Relaxed structures from a DFT study of the reaction WF4* → WF3* + F* (further dissociation; following WF6 → WF5* + F* and then WF5* → WF4* + F*; the grafted W is bonded to three Ru of the surface) on bare Ru(0001)

They can include metastable forms and reference structures, such as a clean host or a free molecule. Learned potentials proposed many of the starting structures, and made any amorphous part.

A slab (F6Ru64W), relaxed in r2SCAN+rVV10 with the first 32 atoms held:
71
Lattice="10.788 0 0 -5.394 9.3427 0 0 0 22.5" pbc="T T F"
Ru 0 1.557 6
Ru 2.697 1.557 6
Ru 5.394 1.557 6
Ru 8.091 1.557 6
Ru -1.348 3.893 6
Ru 1.348 3.893 6
Ru 4.045 3.893 6
Ru 6.743 3.893 6
Ru -2.697 6.228 6
Ru 0 6.228 6
Ru 2.697 6.228 6
Ru 5.394 6.228 6
Ru -4.045 8.564 6
Ru -1.348 8.564 6
Ru 1.348 8.564 6
Ru 4.045 8.564 6
Ru 1.348 0.779 8.126
Ru 4.045 0.779 8.126
Ru 6.743 0.779 8.126
Ru 9.44 0.779 8.126
Ru 0 3.114 8.126
Ru 2.697 3.114 8.126
Ru 5.394 3.114 8.126
Ru 8.091 3.114 8.126
Ru -1.348 5.45 8.126
Ru 1.348 5.45 8.126
Ru 4.045 5.45 8.126
Ru 6.743 5.45 8.126
Ru -2.697 7.786 8.126
Ru 0 7.786 8.126
Ru 2.697 7.786 8.126
Ru 5.394 7.786 8.126
Ru -1.369 3.898 10.213
Ru -2.703 6.227 10.242
Ru 0.001 6.217 10.241
Ru 2.686 6.227 10.245
Ru -4.048 8.55 10.242
Ru 0.009 1.569 10.261
Ru 2.687 1.555 10.259
Ru 5.402 1.56 10.26
Ru 8.09 1.561 10.268
Ru 1.345 3.889 10.251
Ru 4.048 3.894 10.28
Ru 6.732 3.889 10.263
Ru 5.394 6.219 10.252
Ru -1.355 8.575 10.251
Ru 1.35 8.572 10.281
Ru 4.05 8.579 10.259
Ru 4.067 0.802 12.3
Ru 6.738 0.804 12.304
Ru 9.424 0.794 12.34
Ru 2.706 3.096 12.341
Ru 5.409 3.101 12.302
Ru 8.065 3.127 12.293
Ru 6.744 5.413 12.29
Ru -1.362 5.461 12.301
Ru 1.346 5.463 12.321
Ru 4.066 5.481 12.295
Ru -2.67 7.788 12.303
Ru -0.042 7.794 12.286
Ru 2.745 7.797 12.285
Ru 5.372 7.76 12.287
Ru 1.444 0.687 12.378
Ru -0.051 3.217 12.366
F -1.347 6.996 13.921
F 4.088 7.048 13.922
F 1.426 5.68 14.219
W 0.617 1.93 14.257
F 9.755 0.92 14.519
F 2.289 2.91 14.511
F 0.612 1.959 16.134

A slab (F6Ru64W), relaxed in r2SCAN+rVV10 with the first 32 atoms held:
71
Lattice="10.788 0 0 -5.394 9.3427 0 0 0 22.5" pbc="T T F"
Ru 0 1.557 6
Ru 2.697 1.557 6
Ru 5.394 1.557 6
Ru 8.091 1.557 6
Ru -1.348 3.893 6
Ru 1.348 3.893 6
Ru 4.045 3.893 6
Ru 6.743 3.893 6
Ru -2.697 6.228 6
Ru 0 6.228 6
Ru 2.697 6.228 6
Ru 5.394 6.228 6
Ru -4.045 8.564 6
Ru -1.348 8.564 6
Ru 1.348 8.564 6
Ru 4.045 8.564 6
Ru 1.348 0.779 8.126
Ru 4.045 0.779 8.126
Ru 6.743 0.779 8.126
Ru 9.44 0.779 8.126
Ru 0 3.114 8.126
Ru 2.697 3.114 8.126
Ru 5.394 3.114 8.126
Ru 8.091 3.114 8.126
Ru -1.348 5.45 8.126
Ru 1.348 5.45 8.126
Ru 4.045 5.45 8.126
Ru 6.743 5.45 8.126
Ru -2.697 7.786 8.126
Ru 0 7.786 8.126
Ru 2.697 7.786 8.126
Ru 5.394 7.786 8.126
Ru -1.363 3.893 10.224
Ru 4.062 3.903 10.224
Ru 6.74 3.893 10.236
Ru -2.714 6.245 10.244
Ru -1.348 8.565 10.248
Ru 0.005 1.566 10.255
Ru 2.684 1.567 10.256
Ru 5.395 1.56 10.258
Ru 8.097 1.56 10.266
Ru 1.345 3.883 10.252
Ru 0.012 6.226 10.26
Ru 2.692 6.219 10.251
Ru 5.399 6.243 10.256
Ru -4.048 8.567 10.307
Ru 1.346 8.567 10.284
Ru 4.04 8.57 10.253
Ru 4.063 0.795 12.295
Ru 6.735 0.783 12.298
Ru 9.414 0.798 12.3
Ru 5.373 3.086 12.286
Ru 8.062 3.136 12.329
Ru 1.358 5.444 12.328
Ru 6.765 5.394 12.297
Ru -1.348 5.477 12.259
Ru 4.058 5.471 12.289
Ru -2.65 7.788 12.3
Ru -0.028 7.79 12.303
Ru 2.724 7.776 12.298
Ru 5.351 7.785 12.303
Ru 1.348 0.786 12.358
Ru -0.12 3.08 12.384
Ru 2.821 3.084 12.382
F -1.342 7.027 13.931
F 4.029 6.971 13.933
F 7.546 4.423 14
W 1.328 3.165 14.257
F 1.348 5.11 14.487
F 1.347 1.23 14.551
F 1.262 3.192 16.135

A slab (F6Ru64W), relaxed in r2SCAN+rVV10 with the first 32 atoms held:
71
Lattice="10.788 0 0 -5.394 9.3427 0 0 0 22.5" pbc="T T F"
Ru 0 1.557 6
Ru 2.697 1.557 6
Ru 5.394 1.557 6
Ru 8.091 1.557 6
Ru -1.348 3.893 6
Ru 1.348 3.893 6
Ru 4.045 3.893 6
Ru 6.743 3.893 6
Ru -2.697 6.228 6
Ru 0 6.228 6
Ru 2.697 6.228 6
Ru 5.394 6.228 6
Ru -4.045 8.564 6
Ru -1.348 8.564 6
Ru 1.348 8.564 6
Ru 4.045 8.564 6
Ru 1.348 0.779 8.126
Ru 4.045 0.779 8.126
Ru 6.743 0.779 8.126
Ru 9.44 0.779 8.126
Ru 0 3.114 8.126
Ru 2.697 3.114 8.126
Ru 5.394 3.114 8.126
Ru 8.091 3.114 8.126
Ru -1.348 5.45 8.126
Ru 1.348 5.45 8.126
Ru 4.045 5.45 8.126
Ru 6.743 5.45 8.126
Ru -2.697 7.786 8.126
Ru 0 7.786 8.126
Ru 2.697 7.786 8.126
Ru 5.394 7.786 8.126
Ru -0.004 1.564 10.25
Ru -1.36 3.902 10.201
Ru 4.063 3.902 10.224
Ru 6.734 3.891 10.241
Ru -1.347 8.559 10.228
Ru 2.693 1.573 10.259
Ru 5.389 1.57 10.261
Ru 8.095 1.558 10.272
Ru 1.344 3.884 10.254
Ru -2.71 6.247 10.253
Ru 0.009 6.225 10.293
Ru 2.692 6.215 10.254
Ru 5.391 6.237 10.262
Ru -4.054 8.556 10.292
Ru 1.344 8.556 10.278
Ru 4.04 8.571 10.253
Ru 1.33 0.79 12.334
Ru 4.06 0.763 12.314
Ru 6.756 0.792 12.289
Ru 9.412 0.794 12.302
Ru 5.376 3.094 12.296
Ru 8.082 3.126 12.309
Ru -1.393 5.425 12.278
Ru 1.348 5.446 12.341
Ru 6.774 5.421 12.29
Ru 4.056 5.468 12.299
Ru -2.665 7.816 12.295
Ru -0.027 7.804 12.308
Ru 2.719 7.773 12.299
Ru 5.351 7.784 12.302
Ru -0.117 3.077 12.371
Ru 2.826 3.09 12.377
F 8.041 4.742 13.938
F 4.031 6.96 13.934
F -1.402 8.584 13.94
W 1.326 3.166 14.25
F 1.363 1.219 14.511
F 1.353 5.102 14.514
F 1.234 3.147 16.128
